Relaxed structures from a DFT study of the reaction Zn (adatom) + Al (top layer) → Zn (top layer) + Al (adatom) (an adatom's exchange into the top layer) on clean AlN(11-20)

They can include metastable forms and reference structures, such as a clean host or a free molecule. Learned potentials proposed many of the starting structures, and made any amorphous part.

A slab (Al40H16N40Zn), relaxed in r2SCAN+rVV10 with the first 32 atoms held:
97
Lattice="10.7519 0 0 0 9.9456 0 0 0 22.5" pbc="T T F"
H 3.729 1.994 6
H 9.105 1.994 6
H 1.647 4.48 6
H 7.022 4.48 6
H 3.729 6.966 6
H 9.105 6.966 6
H 1.647 9.453 6
H 7.022 9.453 6
H 1.376 2.213 6.469
H 6.752 2.213 6.469
H 4 4.699 6.469
H 9.376 4.699 6.469
H 1.376 7.186 6.469
H 6.752 7.186 6.469
H 4 9.672 6.469
H 9.376 9.672 6.469
Al 0.896 0 7.3
Al 6.272 0 7.3
N 0.896 1.898 7.3
N 6.272 1.898 7.3
Al 4.48 2.486 7.3
Al 9.856 2.486 7.3
N 4.48 4.385 7.3
N 9.856 4.385 7.3
Al 0.896 4.973 7.3
Al 6.272 4.973 7.3
N 0.896 6.871 7.3
N 6.272 6.871 7.3
Al 4.48 7.459 7.3
Al 9.856 7.459 7.3
N 4.48 9.357 7.3
N 9.856 9.357 7.3
Al 3.561 0.022 8.847
Al 8.936 0.025 8.845
Al 1.815 2.514 8.844
Al 7.192 2.509 8.846
Al 3.56 4.994 8.848
Al 1.818 7.477 8.846
Al 7.194 7.481 8.846
N 3.597 1.91 8.864
N 8.975 1.911 8.864
N 1.775 4.403 8.855
N 7.159 4.398 8.858
Al 8.941 4.99 8.853
N 3.602 6.885 8.876
N 8.978 6.882 8.867
N 1.778 9.363 8.863
N 7.155 9.369 8.863
Al 0.883 0.024 10.384
Al 6.263 0.016 10.395
N 0.909 1.912 10.385
N 6.287 1.913 10.392
Al 4.492 2.505 10.396
Al 9.867 2.502 10.4
N 4.479 4.405 10.384
N 9.842 4.402 10.408
Al 0.891 4.975 10.406
Al 6.266 4.99 10.389
N 0.906 6.887 10.414
N 6.297 6.891 10.4
Al 4.504 7.477 10.412
Al 9.864 7.477 10.397
N 4.467 9.373 10.395
N 9.843 9.374 10.396
N 1.841 4.375 11.889
N 7.155 4.392 11.944
Al 1.826 7.481 11.945
Al 3.58 0.008 11.996
Al 8.943 0.011 11.992
N 3.589 1.898 11.964
N 8.961 1.898 11.96
Al 1.808 2.51 11.983
Al 7.184 2.499 11.991
Al 3.582 4.97 11.988
Al 8.939 4.968 12.02
N 3.591 6.881 11.992
N 8.989 6.871 11.976
Al 7.187 7.462 12.005
N 1.788 9.366 11.959
N 7.171 9.357 11.962
Al 0.72 0.144 13.292
Al 6.124 0.116 13.319
Al 4.641 2.595 13.321
Al 9.974 2.628 13.344
Al 6.137 5.077 13.33
Al 9.988 7.564 13.345
Zn 0.721 4.95 13.368
Al 4.642 7.555 13.418
N 0.869 1.904 13.464
N 6.279 1.882 13.484
N 4.493 4.365 13.486
N 6.295 6.847 13.497
N 4.493 9.344 13.479
N 9.859 9.329 13.487
N 9.686 4.369 13.583
N 0.959 6.965 13.615
Al 2.292 6.955 14.829
